Relaxed structures from a DFT study of a vacancy of In in InGaAs2 (P-4m2)

They can include metastable forms and reference structures, such as a clean host or a free molecule. Learned potentials proposed many of the starting structures, and made any amorphous part.

A periodic cell (As108Ga54In53, net moment 1 μB), relaxed in HSE06:
215
Lattice="12.459 -12.459 0 12.459 12.459 0 0 0 17.7673" pbc="T T T"
In 8.306 -8.302 0.007
In 16.622 -4.189 0.016
In 4.15 -4.142 0.002
In 12.462 -4.142 0.002
In 8.306 -4.022 0.015
In 20.765 -0.12 0.011
In 0.005 -0.008 0.002
In 4.17 0.036 0.011
In 12.442 0.036 0.011
In 16.606 -0.008 0.002
In 12.449 8.27 0.016
As 20.765 -2.3 1.546
As 8.306 -1.841 1.546
As 12.465 -10.382 1.587
As 16.648 -6.271 1.599
As 8.306 -6.169 1.566
As 12.468 -6.225 1.588
As 4.156 -2.056 1.586
As 12.456 -2.056 1.586
As 16.616 -2.093 1.586
As 20.765 2.024 1.565
As 4.178 2.122 1.595
As 12.434 2.122 1.595
As 16.606 2.077 1.587
As 8.306 2.709 1.617
As 8.306 5.575 1.571
As 12.423 6.188 1.599
As 16.603 6.233 1.588
As 12.455 10.366 1.586
Ga 6.234 -6.215 2.944
Ga 10.378 -6.215 2.944
Ga 14.553 -6.246 2.947
Ga 14.536 -2.079 2.948
Ga 18.703 -2.142 2.938
Ga 6.244 -2.013 2.935
Ga 10.368 -2.013 2.935
Ga 2.087 2.089 2.948
Ga 14.525 2.089 2.948
Ga 18.694 2.059 2.944
Ga 22.836 2.059 2.944
Ga 14.518 6.213 2.947
Ga 10.368 10.317 2.938
Ga 14.535 10.38 2.948
Ga 6.234 2.211 2.992
Ga 10.378 2.211 2.992
Ga 6.27 6.099 2.977
Ga 10.342 6.099 2.977
As 10.369 -8.306 4.306
As 14.52 -8.307 4.335
As 14.54 -4.161 4.309
As 18.717 -4.223 4.294
As 6.241 -4.115 4.293
As 10.371 -4.115 4.293
As 2.08 0.005 4.309
As 14.532 0.005 4.309
As 18.699 -0.038 4.294
As 22.831 -0.038 4.294
As 6.259 0.07 4.294
As 10.353 0.07 4.294
As 14.551 4.152 4.335
As 18.702 4.152 4.306
As 10.354 8.236 4.294
As 14.531 8.298 4.309
As 6.169 4.158 4.478
As 10.443 4.158 4.478
In 8.306 -8.303 5.917
In 12.435 -8.303 5.915
In 16.626 -4.176 5.89
In 4.159 -4.14 5.893
In 8.306 -4.142 5.905
In 12.453 -4.14 5.893
In 4.163 0.03 5.892
In 8.306 0.019 5.926
In 12.449 0.03 5.892
In 16.62 -0.007 5.895
In 20.765 -0.005 5.905
In 16.636 4.156 5.915
In 8.306 8.298 5.922
In 12.445 8.283 5.89
In 12.451 12.452 5.895
In 16.53 -8.302 6.007
In 8.306 4.154 5.982
In 12.541 4.156 6.007
As 12.442 -10.391 7.501
As 8.306 -6.219 7.506
As 12.442 -6.215 7.5
As 16.588 -6.203 7.547
As 4.157 -2.061 7.486
As 8.306 -2.071 7.506
As 12.455 -2.061 7.486
As 16.617 -2.087 7.487
As 20.765 -2.075 7.508
As 4.128 2.057 7.547
As 8.306 2.068 7.549
As 12.484 2.057 7.547
As 16.629 2.068 7.501
As 20.765 2.072 7.506
As 8.306 6.245 7.545
As 16.629 6.244 7.5
As 12.483 6.256 7.547
As 12.454 10.372 7.487
Ga 14.503 -10.404 8.895
Ga 6.235 -6.225 8.881
Ga 10.377 -6.225 8.881
Ga 14.505 -6.213 8.894
Ga 18.679 -6.228 8.896
Ga 6.224 -2.079 8.871
Ga 10.388 -2.079 8.871
Ga 14.539 -2.078 8.865
Ga 18.684 -2.077 8.872
Ga 6.218 2.069 8.898
Ga 10.394 2.069 8.898
Ga 14.568 2.055 8.895
Ga 18.694 2.069 8.882
Ga 22.836 2.069 8.882
Ga 10.392 6.231 8.896
Ga 14.566 6.246 8.894
Ga 10.387 10.382 8.872
Ga 14.533 10.381 8.865
As 10.378 -8.307 10.248
As 14.506 -8.307 10.24
As 18.678 -4.143 10.249
As 6.219 -0.014 10.25
As 10.393 -0.014 10.25
As 6.219 4.151 10.249
As 10.393 4.151 10.249
As 14.565 4.152 10.24
As 18.693 4.152 10.248
As 10.393 8.316 10.249
As 6.231 -4.148 10.253
As 10.381 -4.149 10.253
As 14.518 -4.139 10.263
As 2.06 -0.018 10.265
As 14.552 -0.018 10.265
As 18.69 -0.007 10.255
As 22.84 -0.007 10.255
As 14.553 8.32 10.263
In 8.306 -8.303 11.849
In 16.588 -8.305 11.824
In 20.765 -4.148 11.825
In 8.306 -0.003 11.827
In 8.306 4.151 11.831
In 12.483 4.154 11.824
In 12.446 -8.304 11.856
In 16.609 -4.156 11.852
In 4.166 -4.135 11.868
In 8.306 -4.142 11.853
In 12.446 -4.135 11.868
In 4.15 0.004 11.852
In 12.463 0.004 11.852
In 16.625 -0.015 11.869
In 20.765 -0.006 11.855
In 16.625 4.155 11.856
In 12.462 8.303 11.852
In 12.446 12.444 11.869
As 8.306 -6.224 13.445
As 16.613 -6.245 13.431
As 8.306 -2.061 13.446
As 20.765 -2.091 13.446
As 4.152 2.094 13.429
As 8.306 2.067 13.402
As 12.46 2.094 13.429
As 20.765 2.076 13.446
As 8.306 6.239 13.399
As 12.458 6.214 13.431
As 12.457 -10.384 13.453
As 12.457 -6.224 13.452
As 4.162 -2.057 13.468
As 12.45 -2.057 13.468
As 16.619 -2.094 13.467
As 16.614 2.075 13.453
As 16.614 6.235 13.452
As 12.452 10.365 13.467
Ga 6.234 -6.222 14.821
Ga 10.378 -6.222 14.821
Ga 14.548 -6.239 14.807
Ga 2.077 -2.079 14.828
Ga 14.535 -2.079 14.828
Ga 18.706 -2.116 14.832
Ga 6.248 -2.041 14.834
Ga 10.364 -2.041 14.834
Ga 2.09 2.08 14.807
Ga 14.522 2.08 14.807
Ga 18.693 2.065 14.821
Ga 22.837 2.065 14.821
Ga 6.243 2.16 14.792
Ga 10.369 2.16 14.792
Ga 6.249 6.129 14.792
Ga 10.363 6.129 14.792
Ga 14.523 6.22 14.807
Ga 10.365 10.343 14.832
As 10.401 -8.307 16.185
As 14.618 -8.308 16.182
As 14.544 -4.164 16.184
As 18.679 -4.244 16.162
As 6.234 -4.129 16.184
As 10.378 -4.129 16.184
As 2.087 0.007 16.184
As 14.525 0.007 16.184
As 18.69 -0.028 16.183
As 22.84 -0.028 16.183
As 6.232 0.081 16.168
As 10.38 0.081 16.168
As 6.541 4.143 16.228
As 10.071 4.143 16.228
As 14.453 4.151 16.182
As 18.67 4.152 16.185
As 10.392 8.215 16.162
As 14.527 8.295 16.184
In 8.306 0.379 17.747
In 4.337 4.157 17.706
In 12.275 4.157 17.706
In 8.306 7.972 17.721
In 12.51 -8.303 17.762
In 16.561 4.156 17.762

A periodic cell (As108Ga54In53, charge -2, net moment 1 μB), relaxed in HSE06:
215
Lattice="12.459 -12.459 0 12.459 12.459 0 0 0 17.7673" pbc="T T T"
In 8.305 -8.29 0.014
In 12.463 -8.317 0.013
In 4.153 -4.153 0.028
In 12.461 -4.153 0.005
In 16.612 -4.153 0.004
In 20.763 -4.153 0.005
In 8.314 -4.149 0.006
In 4.153 -0.033 0.025
In 8.3 -0.018 0.02
In 12.46 0.01 0.008
In 16.612 0.015 0.008
In 20.764 0.01 0.008
In 4.153 4.138 0.012
In 8.302 4.142 0.013
In 12.46 4.169 0.014
In 16.612 4.188 0.02
In 12.451 8.31 0.006
In 12.465 12.441 0.02
As 12.467 -10.394 1.61
As 8.3 -6.217 1.603
As 12.463 -6.232 1.599
As 16.612 -6.233 1.597
As 4.153 -2.088 1.624
As 8.29 -2.09 1.614
As 12.462 -2.072 1.597
As 16.612 -2.071 1.596
As 20.762 -2.072 1.597
As 4.153 2.061 1.603
As 8.298 2.065 1.61
As 12.46 2.086 1.603
As 16.612 2.092 1.599
As 20.764 2.086 1.603
As 8.302 6.227 1.599
As 12.465 6.242 1.603
As 16.612 6.239 1.621
As 12.475 10.369 1.614
Ga 10.385 -10.387 2.973
Ga 10.376 -6.219 2.959
Ga 14.537 -6.243 2.97
Ga 6.236 -6.086 3.022
Ga 6.222 -2.221 3.042
Ga 10.374 -2.091 2.959
Ga 14.536 -2.075 2.967
Ga 18.688 -2.075 2.967
Ga 2.088 2.026 2.992
Ga 6.218 2.026 2.992
Ga 10.38 2.072 2.973
Ga 14.539 2.106 2.978
Ga 18.685 2.106 2.978
Ga 6.228 6.216 2.97
Ga 10.389 6.239 2.959
Ga 14.529 6.373 3.021
Ga 14.543 10.238 3.042
Ga 10.391 10.368 2.959
As 10.375 -8.301 4.332
As 14.538 -8.327 4.331
As 10.347 -4.154 4.339
As 14.528 -4.157 4.333
As 18.696 -4.157 4.333
As 2.102 -0.062 4.335
As 6.204 -0.062 4.335
As 10.371 -0.009 4.332
As 14.535 0.012 4.33
As 18.689 0.012 4.33
As 22.853 -0.009 4.332
As 6.227 4.131 4.331
As 10.39 4.158 4.332
As 14.532 4.204 4.307
As 18.692 4.204 4.307
As 10.418 8.305 4.339
As 5.901 -4.168 4.519
As 14.864 8.29 4.519
In 8.152 -4.137 5.815
In 12.613 8.322 5.815
In 8.286 -8.278 5.926
In 12.455 -8.315 5.921
In 12.431 -4.151 5.916
In 16.612 -4.157 5.922
In 8.279 -0.033 5.925
In 12.451 0.006 5.918
In 16.612 0.05 5.925
In 20.773 0.006 5.918
In 4.153 4.085 5.932
In 8.31 4.144 5.921
In 12.479 4.181 5.926
In 16.612 4.3 5.894
In 8.334 8.308 5.916
In 12.486 12.426 5.925
In 4.153 -0.246 5.988
As 4.153 -2.499 7.364
As 12.465 -10.395 7.51
As 16.612 -6.256 7.502
As 8.305 -6.183 7.495
As 12.458 -6.23 7.512
As 8.272 -2.111 7.511
As 12.45 -2.073 7.514
As 16.612 -2.056 7.504
As 20.774 -2.073 7.514
As 4.153 1.968 7.485
As 8.3 2.064 7.51
As 12.457 2.089 7.51
As 20.767 2.089 7.509
As 16.612 2.167 7.49
As 8.307 6.229 7.512
As 12.46 6.276 7.495
As 16.612 6.393 7.509
As 12.493 10.348 7.511
Ga 2.191 -2.095 8.805
Ga 6.115 -2.095 8.805
Ga 10.389 -10.386 8.874
Ga 6.234 -6.171 8.872
Ga 10.368 -6.224 8.866
Ga 14.537 -6.238 8.874
Ga 10.348 -2.085 8.858
Ga 14.532 -2.071 8.872
Ga 18.692 -2.071 8.872
Ga 2.093 2.048 8.873
Ga 6.213 2.048 8.873
Ga 10.376 2.073 8.874
Ga 14.54 2.101 8.867
Ga 18.684 2.101 8.867
Ga 6.228 6.221 8.874
Ga 10.397 6.235 8.866
Ga 14.531 6.288 8.872
Ga 10.417 10.374 8.858
As 10.382 -8.304 10.24
As 14.54 -8.319 10.237
As 10.382 -4.153 10.248
As 14.539 -4.153 10.241
As 18.685 -4.153 10.241
As 2.086 -0.028 10.228
As 6.22 -0.028 10.228
As 10.377 -0.007 10.239
As 14.54 0.014 10.236
As 18.684 0.014 10.236
As 22.847 -0.007 10.239
As 6.225 4.14 10.237
As 10.383 4.155 10.24
As 14.544 4.18 10.232
As 18.68 4.18 10.232
As 10.383 8.306 10.248
As 6.243 -4.126 10.269
As 14.522 8.333 10.269
In 8.303 -8.293 11.832
In 12.462 -8.311 11.833
In 12.459 -4.151 11.836
In 16.612 -4.151 11.839
In 0.015 -0.008 11.824
In 4.153 -0.002 11.829
In 8.291 -0.008 11.824
In 12.456 0.008 11.829
In 16.612 0.01 11.837
In 20.768 0.008 11.829
In 4.153 4.146 11.839
In 8.303 4.148 11.833
In 12.462 4.166 11.832
In 16.612 4.17 11.838
In 8.306 8.308 11.836
In 16.612 8.302 11.838
In 8.31 -4.147 11.852
In 12.455 8.312 11.852
As 12.463 -10.389 13.43
As 8.312 -6.228 13.444
As 12.464 -6.232 13.431
As 16.612 -6.231 13.434
As 4.153 -2.075 13.437
As 8.31 -2.069 13.444
As 12.464 -2.069 13.43
As 16.612 -2.07 13.433
As 20.76 -2.069 13.43
As 4.153 2.071 13.437
As 8.302 2.07 13.43
As 12.459 2.083 13.43
As 16.612 2.087 13.433
As 20.765 2.083 13.43
As 8.301 6.227 13.432
As 12.453 6.231 13.444
As 16.612 6.234 13.448
As 12.455 10.39 13.444
Ga 10.388 -10.385 14.803
Ga 6.232 -6.228 14.814
Ga 10.39 -6.237 14.808
Ga 14.537 -6.236 14.806
Ga 6.227 -2.082 14.81
Ga 10.387 -2.073 14.806
Ga 14.536 -2.074 14.804
Ga 18.688 -2.074 14.804
Ga 22.837 -2.073 14.806
Ga 2.078 2.066 14.808
Ga 6.228 2.066 14.808
Ga 10.377 2.074 14.803
Ga 14.534 2.083 14.805
Ga 18.69 2.083 14.805
Ga 6.228 6.223 14.806
Ga 10.375 6.222 14.808
Ga 14.533 6.231 14.814
Ga 14.538 10.376 14.81
As 10.386 -8.312 16.181
As 14.537 -8.313 16.177
As 6.228 -4.154 16.182
As 10.39 -4.153 16.169
As 14.537 -4.154 16.172
As 18.687 -4.154 16.172
As 2.079 -0.005 16.182
As 6.227 -0.005 16.182
As 10.381 0.001 16.181
As 14.537 0.004 16.174
As 18.687 0.004 16.174
As 22.843 0.001 16.181
As 6.228 4.146 16.177
As 10.379 4.147 16.181
As 14.537 4.153 16.181
As 18.687 4.153 16.181
As 10.375 8.306 16.169
As 14.537 8.305 16.182

A periodic cell (As108Ga54In53, charge -1, net moment 2 μB), relaxed in HSE06:
215
Lattice="12.459 -12.459 0 12.459 12.459 0 0 0 17.7673" pbc="T T T"
In 12.459 -8.26 0.003
In 4.157 -4.158 0.001
In 8.327 -4.131 -0.002
In 16.591 -4.131 -0.001
In 0 -0.001 0.001
In 12.459 8.247 0.01
In 8.302 8.301 0.001
In 12.459 3.923 0.084
As 12.459 1.667 1.452
As 12.459 -10.362 1.582
As 8.307 -6.216 1.588
As 16.611 -6.216 1.588
As 12.459 -6.148 1.575
As 4.161 -2.072 1.588
As 20.757 -2.072 1.588
As 8.328 -2.05 1.586
As 16.589 -2.049 1.586
As 12.459 -1.915 1.59
As 4.168 2.081 1.59
As 8.36 2.068 1.603
As 16.557 2.068 1.603
As 20.749 2.081 1.59
As 12.459 6.135 1.569
As 8.315 6.222 1.588
As 16.603 6.222 1.588
As 12.459 10.361 1.58
Ga 10.377 -10.379 2.949
Ga 10.386 -6.208 2.95
Ga 14.532 -6.208 2.95
Ga 6.244 -2.065 2.946
Ga 18.673 -2.065 2.945
Ga 2.081 2.08 2.949
Ga 6.264 2.069 2.939
Ga 10.508 2.07 2.906
Ga 14.41 2.07 2.906
Ga 18.654 2.068 2.939
Ga 6.236 6.229 2.949
Ga 18.682 6.229 2.949
Ga 2.077 -2.078 2.951
Ga 10.392 -2.025 2.971
Ga 14.526 -2.025 2.971
Ga 10.399 6.21 2.956
Ga 14.519 6.21 2.956
Ga 10.382 10.381 2.951
As 10.384 -8.295 4.314
As 14.534 -8.295 4.314
As 6.234 -4.147 4.314
As 10.394 -4.133 4.321
As 14.523 -4.133 4.321
As 18.683 -4.147 4.314
As 2.075 0.003 4.32
As 6.234 0.003 4.326
As 18.684 0.003 4.326
As 22.843 0.003 4.32
As 6.238 4.149 4.313
As 10.395 4.137 4.316
As 14.523 4.137 4.316
As 18.679 4.149 4.313
As 10.384 8.302 4.315
As 14.533 8.302 4.315
As 10.372 0.028 4.352
As 14.545 0.028 4.352
In 12.459 -12.455 5.918
In 8.299 -8.301 5.905
In 12.459 -8.302 5.913
In 4.154 -4.149 5.908
In 8.307 -4.142 5.913
In 12.459 -4.146 5.928
In 16.611 -4.142 5.912
In 20.763 -4.149 5.908
In 4.155 0.005 5.915
In 8.303 0.008 5.933
In 12.459 -0.001 5.923
In 16.615 0.008 5.932
In 20.763 0.005 5.915
In 4.16 4.158 5.905
In 8.319 4.152 5.905
In 12.459 4.165 5.918
In 16.599 4.152 5.905
In 12.459 8.31 5.915
As 12.459 -10.377 7.514
As 8.302 -6.227 7.506
As 12.459 -6.23 7.516
As 16.616 -6.227 7.506
As 4.151 -2.074 7.511
As 8.299 -2.075 7.52
As 12.459 -2.073 7.525
As 16.619 -2.075 7.52
As 20.767 -2.074 7.511
As 4.151 2.085 7.51
As 8.3 2.089 7.52
As 12.459 2.085 7.515
As 16.617 2.089 7.52
As 20.767 2.085 7.51
As 8.305 6.233 7.505
As 12.459 6.24 7.519
As 16.613 6.233 7.505
As 12.459 10.387 7.515
Ga 10.381 -10.381 8.883
Ga 10.376 -6.235 8.879
Ga 14.542 -6.235 8.879
Ga 2.077 -2.077 8.884
Ga 6.224 -2.081 8.888
Ga 10.379 -2.078 8.885
Ga 14.539 -2.078 8.885
Ga 18.694 -2.081 8.888
Ga 2.078 2.078 8.883
Ga 6.227 2.082 8.886
Ga 10.383 2.079 8.881
Ga 14.534 2.078 8.881
Ga 18.691 2.082 8.886
Ga 6.235 6.23 8.885
Ga 10.378 6.236 8.881
Ga 14.54 6.236 8.881
Ga 18.683 6.23 8.885
Ga 10.382 10.382 8.884
As 10.376 -4.16 10.245
As 14.542 -4.16 10.245
As 10.38 0.002 10.246
As 14.538 0.002 10.246
As 10.377 4.16 10.246
As 14.541 4.16 10.246
As 10.379 -8.308 10.257
As 14.539 -8.308 10.257
As 6.228 -4.154 10.262
As 18.69 -4.154 10.262
As 2.078 0.001 10.254
As 6.225 0.002 10.25
As 18.693 0.002 10.25
As 22.84 0.001 10.254
As 6.233 4.154 10.263
As 18.684 4.154 10.263
As 10.38 8.309 10.259
As 14.538 8.31 10.259
In 12.459 -12.456 11.849
In 12.459 -4.157 11.828
In 8.305 0.006 11.845
In 12.459 0.003 11.842
In 16.613 0.006 11.845
In 12.459 4.164 11.832
In 8.302 -8.301 11.858
In 12.459 -8.303 11.851
In 4.153 -4.155 11.863
In 8.312 -4.142 11.857
In 16.606 -4.142 11.857
In 4.154 0.003 11.853
In 20.764 0.003 11.853
In 8.317 4.145 11.863
In 16.6 4.145 11.863
In 4.157 4.158 11.858
In 8.306 8.304 11.863
In 12.459 8.308 11.855
As 12.459 -10.382 13.448
As 8.307 -6.221 13.449
As 12.459 -6.224 13.439
As 16.611 -6.221 13.449
As 8.324 -2.06 13.447
As 12.459 -2.088 13.406
As 16.594 -2.06 13.447
As 12.459 2.092 13.411
As 12.459 6.229 13.443
As 12.459 10.388 13.449
As 4.163 -2.071 13.454
As 20.756 -2.071 13.454
As 4.164 2.077 13.453
As 8.333 2.065 13.458
As 16.585 2.064 13.458
As 20.754 2.077 13.453
As 8.315 6.224 13.456
As 16.603 6.224 13.456
Ga 10.387 -6.212 14.816
Ga 14.53 -6.212 14.816
Ga 6.254 -2.067 14.815
Ga 18.664 -2.066 14.815
Ga 10.415 -2.003 14.82
Ga 14.504 -2.001 14.821
Ga 10.427 2.007 14.84
Ga 14.491 2.005 14.841
Ga 2.082 2.077 14.816
Ga 6.256 2.067 14.815
Ga 18.662 2.067 14.815
Ga 22.836 2.077 14.816
Ga 6.232 6.228 14.816
Ga 10.395 6.196 14.831
Ga 14.523 6.196 14.831
Ga 18.686 6.228 14.816
Ga 10.379 10.376 14.818
Ga 14.539 10.376 14.818
As 10.381 -8.297 16.176
As 14.537 -8.297 16.176
As 6.239 -4.149 16.179
As 10.389 -4.119 16.156
As 14.529 -4.118 16.156
As 18.679 -4.148 16.179
As 2.102 -0.001 16.185
As 6.335 0.001 16.197
As 18.582 0.001 16.197
As 22.816 -0.001 16.185
As 6.242 4.15 16.18
As 10.418 4.112 16.186
As 14.5 4.112 16.186
As 18.675 4.15 16.18
As 10.384 8.292 16.179
As 14.534 8.292 16.179
As 10.72 -0.012 16.257
As 14.194 -0.013 16.259
In 8.517 0.018 17.737
In 16.399 0.018 17.736
In 8.298 -8.298 17.765
In 12.459 -4.017 17.757
In 4.215 0.005 17.761
In 20.702 0.005 17.761
In 8.334 4.132 17.765
In 16.584 4.132 17.765
In 4.161 4.161 17.765

A periodic cell (As108Ga54In53, charge -1, net moment 2 μB), relaxed in HSE06:
215
Lattice="12.459 -12.459 0 12.459 12.459 0 0 0 17.7673" pbc="T T T"
In 8.306 -8.307 -0.001
In 8.306 -4.107 0.001
In 20.765 -0.058 0.009
In 0.004 -0.004 -0.001
In 16.608 -0.004 -0.001
In 8.306 8.078 0.083
As 8.306 5.821 1.45
As 12.467 -10.378 1.586
As 8.306 -6.209 1.581
As 12.475 -6.224 1.589
As 16.667 -6.237 1.601
As 20.765 -2.17 1.568
As 4.154 -2.063 1.586
As 12.458 -2.063 1.586
As 16.621 -2.084 1.587
As 8.306 -1.996 1.573
As 4.176 2.104 1.584
As 12.436 2.104 1.584
As 16.604 2.081 1.586
As 20.765 2.056 1.579
As 8.306 2.235 1.59
As 12.405 6.222 1.601
As 16.597 6.234 1.589
As 12.451 10.375 1.587
Ga 10.383 -10.384 2.95
Ga 6.225 -6.226 2.948
Ga 10.388 -6.226 2.948
Ga 14.57 -6.237 2.937
Ga 6.233 -2.055 2.948
Ga 10.379 -2.055 2.948
Ga 14.542 -2.077 2.947
Ga 2.092 2.088 2.944
Ga 14.52 2.088 2.944
Ga 18.688 2.075 2.95
Ga 6.356 6.224 2.904
Ga 10.257 6.224 2.904
Ga 14.501 6.222 2.937
Ga 14.53 10.382 2.947
Ga 18.705 -2.095 2.954
Ga 6.238 2.128 2.97
Ga 10.374 2.128 2.97
Ga 10.366 10.364 2.954
As 10.381 -8.303 4.319
As 14.54 -8.303 4.324
As 14.545 -4.157 4.312
As 18.701 -4.168 4.315
As 6.231 -4.142 4.313
As 10.381 -4.142 4.313
As 2.082 0.006 4.312
As 6.242 0.02 4.319
As 10.371 0.02 4.319
As 14.53 0.006 4.312
As 18.69 -0.004 4.314
As 22.84 -0.003 4.314
As 6.22 4.182 4.35
As 14.531 4.156 4.324
As 18.69 4.156 4.319
As 10.37 8.291 4.315
As 14.527 8.302 4.312
As 10.393 4.182 4.35
In 12.461 -12.455 5.907
In 8.306 -8.302 5.917
In 12.461 -8.301 5.913
In 16.609 -8.297 5.931
In 16.625 -4.154 5.903
In 4.146 -4.148 5.903
In 8.306 -4.149 5.912
In 12.466 -4.148 5.903
In 20.765 -4.14 5.917
In 4.154 0.011 5.911
In 8.306 0.007 5.926
In 12.458 0.011 5.911
In 16.61 0.004 5.906
In 20.765 0.005 5.913
In 8.306 4.152 5.922
In 12.462 4.162 5.931
In 16.61 4.158 5.913
In 12.446 8.305 5.903
As 12.457 -10.38 7.509
As 8.306 -6.224 7.513
As 12.458 -6.221 7.508
As 16.607 -6.217 7.518
As 4.149 -2.074 7.505
As 8.306 -2.077 7.514
As 12.463 -2.074 7.505
As 16.611 -2.073 7.504
As 20.765 -2.065 7.518
As 4.146 2.079 7.518
As 8.306 2.08 7.523
As 12.466 2.079 7.518
As 16.614 2.079 7.509
As 20.765 2.081 7.514
As 8.306 6.238 7.513
As 12.465 6.242 7.518
As 16.614 6.238 7.508
As 12.46 10.386 7.504
Ga 10.383 -10.383 8.883
Ga 6.228 -6.228 8.881
Ga 10.384 -6.228 8.881
Ga 14.533 -6.224 8.884
Ga 6.223 -2.082 8.877
Ga 10.389 -2.082 8.877
Ga 14.541 -2.075 8.883
Ga 18.684 -2.07 8.879
Ga 2.071 2.072 8.886
Ga 6.226 2.076 8.883
Ga 10.386 2.076 8.883
Ga 14.541 2.072 8.886
Ga 18.688 2.076 8.883
Ga 6.231 6.232 8.879
Ga 10.382 6.232 8.879
Ga 14.538 6.235 8.884
Ga 10.387 10.389 8.879
Ga 14.53 10.383 8.883
As 14.531 -8.304 10.249
As 18.683 -4.146 10.244
As 6.223 -0.007 10.243
As 10.389 -0.007 10.243
As 6.227 4.155 10.245
As 10.386 4.155 10.245
As 14.54 4.155 10.249
As 10.388 8.313 10.244
As 10.384 -8.304 10.252
As 6.226 -4.155 10.255
As 10.386 -4.155 10.255
As 14.54 -4.151 10.261
As 2.076 -0.001 10.261
As 14.537 -0.001 10.261
As 18.686 0.004 10.258
As 22.845 0.004 10.258
As 18.687 4.155 10.252
As 14.532 8.308 10.261
In 8.306 -8.303 11.848
In 16.611 -8.3 11.843
In 8.306 -4.15 11.85
In 20.765 -4.142 11.831
In 8.306 -0.004 11.826
In 8.306 4.157 11.84
In 12.46 4.159 11.843
In 12.46 -8.303 11.852
In 16.624 -4.161 11.862
In 4.15 -4.148 11.856
In 12.463 -4.148 11.856
In 0 -0.001 11.862
In 4.159 0.011 11.856
In 12.453 0.011 11.856
In 16.612 -0.001 11.862
In 20.765 0.002 11.853
In 16.611 4.156 11.852
In 12.448 8.298 11.862
As 8.306 -6.228 13.446
As 4.154 -2.068 13.447
As 8.306 -2.071 13.437
As 12.458 -2.068 13.447
As 20.765 -2.077 13.442
As 4.171 2.093 13.445
As 8.306 2.065 13.404
As 12.441 2.093 13.445
As 20.765 2.082 13.447
As 8.306 6.246 13.409
As 12.469 -10.376 13.453
As 12.471 -6.229 13.452
As 16.64 -6.241 13.456
As 16.621 -2.082 13.454
As 16.603 2.083 13.453
As 12.432 6.218 13.456
As 16.601 6.23 13.452
As 12.451 10.377 13.454
Ga 10.388 -6.229 14.814
Ga 14.562 -6.239 14.813
Ga 6.235 -2.059 14.814
Ga 10.378 -2.059 14.814
Ga 14.538 -2.078 14.814
Ga 18.701 -2.11 14.829
Ga 2.101 2.087 14.814
Ga 14.511 2.087 14.814
Ga 18.685 2.07 14.817
Ga 22.845 2.07 14.817
Ga 6.262 2.151 14.819
Ga 10.35 2.151 14.819
Ga 6.274 6.16 14.839
Ga 10.338 6.16 14.839
Ga 14.509 6.22 14.813
Ga 18.683 6.23 14.814
Ga 10.37 10.349 14.829
Ga 14.534 10.381 14.814
As 10.408 -8.307 16.184
As 14.642 -8.304 16.196
As 14.549 -4.156 16.178
As 18.724 -4.193 16.184
As 6.228 -4.143 16.175
As 10.384 -4.143 16.175
As 2.086 0.005 16.178
As 6.237 0.035 16.154
As 10.376 0.035 16.154
As 14.526 0.005 16.178
As 18.69 -0.014 16.177
As 22.84 -0.014 16.177
As 14.43 4.155 16.196
As 18.663 4.152 16.184
As 10.347 8.266 16.184
As 14.523 8.303 16.178
As 6.569 4.141 16.256
As 10.043 4.141 16.256
In 4.365 4.172 17.735
In 12.247 4.172 17.735
In 12.522 -8.301 17.759
In 16.64 -4.173 17.763
In 4.145 -4.145 17.763
In 12.467 -4.145 17.763
In 4.174 0.022 17.764
In 12.438 0.022 17.764
In 8.306 0.135 17.755
In 16.549 4.158 17.759
In 12.431 8.286 17.763
